Relaxed surfaces of Ta5S8 (C2/m)

Miller indices refer to the conventional cell with roughly a = 26.0 Å, b = 3.3 Å, c = 5.8 Å, beta = 101.5°. A slab's termination, or an adsorbate's site, needn't be the most stable one. Unless it was free, the lattice is the bulk crystal's, which may come from another functional.

A (100) slab (16 S and 10 Ta atoms), relaxed in r2SCAN+rVV10 with the first 10 atoms held:
26
Lattice="5.7469 0 0 0.0001 6.5217 0 0 0 24.4427" pbc="T T F"
S 3.911 0 10.633
S 3.911 3.261 10.633
S 1.075 1.63 10.653
S 1.075 4.891 10.653
Ta 0 0 12.221
Ta 0 3.261 12.221
S 1.836 0 13.809
S 4.672 1.63 13.789
S 1.836 3.261 13.809
S 4.672 4.891 13.789
S 3.918 0 7.448
S 3.918 3.261 7.448
S 1.049 1.63 7.467
S 1.049 4.891 7.467
Ta 0.061 0 9.003
Ta 2.979 1.63 9.029
Ta 0.061 3.261 9.003
Ta 2.979 4.891 9.029
Ta 5.686 0 15.44
Ta 2.768 1.63 15.414
Ta 5.686 3.261 15.44
Ta 2.768 4.891 15.414
S 1.829 0 16.995
S 4.698 1.631 16.976
S 1.829 3.261 16.995
S 4.698 4.891 16.976
